Relaxed surfaces of MgV6O15 (Cm)

Miller indices refer to the conventional cell with roughly a = 15.5 Å, b = 3.7 Å, c = 10.4 Å, beta = 109.1°. A slab's termination, or an adsorbate's site, needn't be the most stable one. Unless it was free, the lattice is the bulk crystal's, which may come from another functional.

A (201) slab (3 Mg, 45 O and 18 V atoms, net moment 6 μB), relaxed in r2SCAN with the first 26 atoms held:
66
Lattice="3.6171 0 0 -1.8086 14.4658 0 0 0 29.6564" pbc="T T F"
O 0 0.005 12.174
O 1.809 7.983 12.381
Mg 0 8.871 12.399
O 0 6.021 13.005
O 1.809 4.361 13.109
V 1.809 6.405 13.131
O 0 11.99 13.416
O 0 2.208 13.451
V 0 4.032 13.636
O 1.809 0.202 14.325
O 0 9.338 14.298
V 0 0.715 14.579
O 1.809 6.753 14.775
V 0 12.741 14.787
O 1.809 13.266 15.142
O 0 4.218 15.187
V 0 9.546 15.906
O 0 11.402 16.002
O 0 1.371 16.066
O 1.809 9.387 16.361
O 0 7.647 16.519
V 1.809 7.097 16.643
O 1.809 5.647 17.275
Mg 0 0.047 17.501
O 0 13.625 17.483
V 0 12.047 18.232
O 0 2.07 7.084
Mg 1.809 2.597 7.478
O 1.809 0.3 7.766
O 1.809 13.071 7.934
V 0 0.524 8.115
O 1.809 6.288 8.167
O 0 10.953 8.323
V 0 12.696 8.489
O 1.809 3.616 9.131
O 1.809 8.981 9.07
V 0 9.512 9.422
V 1.809 7.041 9.546
O 0 1.067 9.674
O 0 7.571 9.876
O 0 12.953 10.032
V 1.809 3.886 10.741
O 1.809 5.74 10.791
O 0 10.134 10.925
O 0 3.739 11.221
O 1.809 2.004 11.402
V 0 1.468 11.574
O 0 9.977 18.246
O 1.809 11.636 18.183
O 0 3.328 18.442
O 1.809 7.866 18.573
V 1.809 9.688 18.769
O 0 0.654 19.338
O 0 6.011 19.512
V 0 4.06 19.821
V 1.809 6.45 19.828
O 0 12.382 19.98
O 1.809 4.523 20.183
O 1.809 9.859 20.318
V 0 0.966 20.93
O 0 2.703 21.045
O 1.809 7.171 21.207
O 1.809 0.702 21.457
V 0 13.079 21.591
O 1.809 13.645 21.716
O 0 11.958 22.679

A (20-1) slab (2 Mg, 30 O and 12 V atoms, net moment 4 μB), relaxed in r2SCAN with the first 16 atoms held:
44
Lattice="3.6171 0 0 1.8086 10.6872 0 0 0 28.3832" pbc="T T F"
O 1.809 4.94 11.741
O 1.809 7.686 11.763
O 1.809 1.503 11.916
V 1.809 0.03 12.594
O 1.809 10.236 12.577
V 1.809 8.052 13.559
O 3.617 8.653 13.715
O 1.809 3.135 14.185
O 1.809 6.627 14.198
O 1.809 0.491 14.394
V 1.809 2.05 15.31
O 1.809 9.247 15.269
V 3.617 9.241 15.673
O 3.617 1.866 15.917
O 3.617 5.059 16.184
O 3.617 7.776 16.496
O 3.617 6.135 7.181
O 3.617 3.522 7.727
V 3.617 5.161 8.396
O 1.809 1.923 8.685
V 3.617 2.087 8.865
O 1.809 5.1 9.038
O 1.809 8.326 9.254
O 3.617 0.267 9.449
O 3.617 6.275 10.129
O 3.617 3 10.302
V 1.809 9.489 10.337
V 1.809 6.189 10.688
Mg 1.809 3.177 11.014
O 3.617 9.604 10.963
O 1.809 3.052 17.035
O 3.617 10.38 17.006
V 3.617 6.108 17.35
V 3.617 2.909 17.596
O 1.809 6.481 17.892
Mg 1.809 10.561 17.916
O 3.617 1.686 18.676
O 3.617 4.515 18.72
O 1.809 9.071 19.189
V 1.809 7.435 19.454
O 3.617 7.09 19.648
V 3.617 5.078 20.404
O 1.809 5.742 20.647
O 3.617 3.817 21.334

A (100) slab (2 Mg, 30 O and 12 V atoms, net moment 4 μB), relaxed in r2SCAN with the first 15 atoms held:
44
Lattice="3.6171 0 0 0 10.1922 0 0 0 28.1592" pbc="T T F"
O 1.809 5.116 11.74
V 0 5.386 12.042
O 1.809 9.751 12.063
O 0 7.128 12.183
Mg 1.809 7.887 12.643
O 1.809 2.464 12.727
O 0 4.865 13.639
O 1.809 7.341 14.52
O 1.809 10.078 15.084
O 0 2.656 15.25
V 0 4.228 15.428
O 1.809 4.765 15.597
V 1.809 6.717 16.017
O 0 6.351 16.33
V 1.809 10.043 16.646
O 0 5.138 7.153
O 1.809 0.522 7.79
O 0 7.88 7.774
O 0 2.552 8.141
V 1.809 1.992 8.371
V 0 4.524 8.585
O 1.809 4.079 8.929
V 0 7.779 9.324
O 0 6.004 9.69
O 1.809 8.034 9.916
O 0 9.666 9.921
O 1.809 1.62 10.152
V 1.809 9.916 10.451
O 0 3.645 10.983
V 1.809 3.154 11.326
O 1.809 8.294 16.975
O 1.809 1.745 17.239
O 0 0.084 17.308
O 0 3.928 17.477
V 0 2.085 17.729
O 1.809 5.936 18.334
V 0 5.392 18.582
O 0 7.424 19.103
O 0 1.793 19.329
Mg 0 9.979 19.385
V 1.809 7.543 19.576
O 1.809 9.339 19.684
O 0 4.707 19.984
O 1.809 7.019 21.05
